Relaxed crystal structures

TaOBr2 (C2/m), relaxed in r2SCAN+rVV10:
{"group": "C2/m", "cell": {"a": 14.045, "b": 3.837, "c": 6.953, "beta": 105.26}, "sites": [["Ta", "4i", 0.0003, 0, 0.2872], ["O", "4i", 0.499, 0, 0.7233], ["Br", "4i", 0.1315, 0, 0.0688], ["Br", "4i", 0.1556, 0, 0.5843]]}

TaOI2 (Pmmn), relaxed in r2SCAN+rVV10:
{"group": "Pmmn", "origin": 2, "cell": {"a": 14.908, "b": 3.864, "c": 7.461}, "sites": [["Ta", "2a", 0.25, 0.25, 0.3431], ["Ta", "2a", 0.25, 0.25, 0.9316], ["O", "2b", 0.25, 0.75, 0.3501], ["O", "2b", 0.25, 0.75, 0.9241], ["I", "4f", 0.4045, 0.25, 0.1381], ["I", "4f", 0.3762, 0.25, 0.6366]]}

TaOI2 (Pmma), relaxed in r2SCAN+rVV10:
{"group": "Pmma", "cell": {"a": 29.809, "b": 3.864, "c": 7.461}, "sites": [["Ta", "4i", 0.0002, 0, 0.2057], ["O", "4j", 0.0003, 0.5, 0.213], ["I", "4i", 0.0773, 0, 0.9981], ["I", "4i", 0.0631, 0, 0.501], ["Ta", "2f", 0.25, 0.5, 0.4795], ["Ta", "2f", 0.25, 0.5, 0.0681], ["O", "2e", 0.25, 0, 0.4865], ["O", "2e", 0.25, 0, 0.0606], ["I", "4j", 0.1727, 0.5, 0.2746], ["I", "4j", 0.1869, 0.5, 0.7731]]}

TaOBr2 (Pmmn), relaxed in r2SCAN+rVV10:
{"group": "Pmmn", "origin": 2, "cell": {"a": 13.557, "b": 3.837, "c": 6.952}, "sites": [["Ta", "2a", 0.25, 0.25, 0.3465], ["Ta", "2a", 0.25, 0.25, 0.9206], ["O", "2b", 0.25, 0.75, 0.3573], ["O", "2b", 0.25, 0.75, 0.9092], ["Br", "4f", 0.4055, 0.25, 0.1341], ["Br", "4f", 0.3815, 0.25, 0.6329]]}
